Relaxed surfaces of TlMg8 (C2/m)

Miller indices refer to the conventional cell with roughly a = 16.5 Å, b = 9.5 Å, c = 7.5 Å, beta = 136.8°. A slab's termination, or an adsorbate's site, needn't be the most stable one. Unless it was free, the lattice is the bulk crystal's, which may come from another functional.

A (001) slab (32 Mg and 4 Tl atoms), relaxed in RPBE:
36
Lattice="9.7196 0 0 -4.8598 8.4181 0 0 0 22.3907" pbc="T T F"
Tl 0 7.462 7.012
Mg 0 1.837 7.186
Mg 3.232 1.846 7.207
Mg 6.488 1.846 7.207
Mg -1.628 4.637 7.191
Mg 1.628 4.637 7.191
Mg 4.86 4.652 7.235
Mg -3.255 7.455 7.243
Mg 3.255 7.455 7.243
Mg 1.633 0.905 9.884
Mg 4.86 0.902 9.872
Mg 8.087 0.905 9.884
Tl 0 3.714 9.907
Mg 3.241 3.697 9.861
Mg 6.479 3.697 9.861
Mg -1.614 6.525 9.874
Mg 1.614 6.525 9.874
Mg 4.86 6.521 9.868
Mg 0 1.834 12.523
Mg 3.246 1.829 12.516
Mg 6.473 1.829 12.516
Tl 4.86 4.64 12.484
Mg -1.619 4.658 12.53
Mg 1.619 4.658 12.53
Mg -3.227 7.45 12.507
Mg 3.227 7.45 12.507
Mg 0 7.452 12.519
Mg 1.605 0.899 15.147
Mg 8.115 0.899 15.147
Mg 0 3.702 15.156
Mg 3.232 3.717 15.199
Mg 6.488 3.717 15.199
Mg -1.628 6.508 15.184
Mg 1.628 6.508 15.184
Mg 4.86 6.517 15.205
Tl 4.86 0.892 15.379

A (001) slab with H added as an adsorbate (1 H, 32 Mg and 4 Tl atoms), relaxed in RPBE with the first 18 atoms held:
37
Lattice="9.7196 0 0 -4.8598 8.4181 0 0 0 22.3907" pbc="T T F"
Tl 0 7.462 5.762
Mg 0 1.837 5.936
Mg -1.628 4.637 5.941
Mg 1.628 4.637 5.941
Mg 3.232 1.846 5.957
Mg 6.488 1.846 5.957
Mg 4.86 4.652 5.985
Mg -3.255 7.455 5.993
Mg 3.255 7.455 5.993
Mg 1.633 0.905 8.634
Mg 4.86 0.902 8.622
Mg 8.087 0.905 8.634
Mg 3.241 3.697 8.611
Mg 6.479 3.697 8.611
Mg -1.614 6.525 8.624
Mg 1.614 6.525 8.624
Mg 4.86 6.521 8.618
Tl 0 3.714 8.657
Mg 3.246 1.84 11.246
Mg 6.473 1.84 11.246
Tl 4.86 4.637 11.19
Mg -3.228 7.452 11.243
Mg 0 7.461 11.239
Mg 3.228 7.452 11.243
Mg 0 1.837 11.287
Mg -1.626 4.668 11.277
Mg 1.626 4.668 11.277
Mg 1.613 0.917 13.908
Mg 8.107 0.917 13.908
Mg 0 3.728 13.939
Mg 3.216 3.728 13.939
Mg 6.504 3.728 13.939
Mg -1.603 6.544 13.9
Mg 1.603 6.544 13.9
Mg 4.86 6.545 13.942
Tl 4.86 0.914 14.099
H 4.86 4.647 14.681

A (001) slab with H added as an adsorbate (1 H, 32 Mg and 4 Tl atoms), relaxed in RPBE with the first 18 atoms held:
37
Lattice="9.7196 0 0 -4.8598 8.4181 0 0 0 22.3907" pbc="T T F"
Tl 0 7.462 5.762
Mg 0 1.837 5.936
Mg -1.628 4.637 5.941
Mg 1.628 4.637 5.941
Mg 3.232 1.846 5.957
Mg 6.488 1.846 5.957
Mg 4.86 4.652 5.985
Mg -3.255 7.455 5.993
Mg 3.255 7.455 5.993
Mg 1.633 0.905 8.634
Mg 4.86 0.902 8.622
Mg 8.087 0.905 8.634
Mg 3.241 3.697 8.611
Mg 6.479 3.697 8.611
Mg -1.614 6.525 8.624
Mg 1.614 6.525 8.624
Mg 4.86 6.521 8.618
Tl 0 3.714 8.657
Mg 3.239 1.826 11.234
Mg 6.481 1.826 11.235
Tl 4.86 4.653 11.219
Mg 0 7.442 11.24
Mg -3.23 7.457 11.247
Mg 3.23 7.457 11.247
Mg 0 1.831 11.262
Mg -1.623 4.654 11.274
Mg 1.623 4.654 11.274
Mg 1.617 0.918 13.91
Mg 8.103 0.918 13.91
Mg 0 3.734 13.931
Mg 3.254 3.705 13.941
Mg 6.466 3.705 13.941
Mg -1.617 6.506 13.929
Mg 1.617 6.506 13.93
Mg 4.86 6.501 14.002
Tl 4.86 0.912 14.077
H 0 5.621 14.741
